Relaxed crystal structures

Ba4BiInO8 (Cmmm), relaxed in r2SCAN:
{"group": "Cmmm", "cell": {"a": 6.022, "b": 13.324, "c": 6.026}, "sites": [["Ba", "4i", 0, 0.3556, 0], ["Ba", "4j", 0, 0.1472, 0.5], ["Bi", "2a", 0, 0, 0], ["In", "2c", 0.5, 0, 0.5], ["O", "4i", 0, 0.1596, 0], ["O", "4j", 0, 0.3395, 0.5], ["O", "8o", 0.2465, 0, 0.2436]]}

Ba4InSbO8 (Cmmm), relaxed in PBEsol:
{"group": "Cmmm", "cell": {"a": 5.888, "b": 13.142, "c": 5.906}, "sites": [["Ba", "4i", 0, 0.3539, 0], ["Ba", "4j", 0, 0.1454, 0.5], ["In", "2a", 0, 0, 0], ["Sb", "2c", 0.5, 0, 0.5], ["O", "4i", 0, 0.1613, 0], ["O", "4j", 0, 0.3458, 0.5], ["O", "8o", 0.2597, 0, 0.2633]]}

Ba4BiInO8 (Cmmm), relaxed in PBEsol:
{"group": "Cmmm", "cell": {"a": 6.007, "b": 13.171, "c": 6.012}, "sites": [["Ba", "4i", 0, 0.3559, 0], ["Ba", "4j", 0, 0.147, 0.5], ["Bi", "2a", 0, 0, 0], ["In", "2c", 0.5, 0, 0.5], ["O", "4i", 0, 0.1616, 0], ["O", "4j", 0, 0.338, 0.5], ["O", "8o", 0.2472, 0, 0.2443]]}
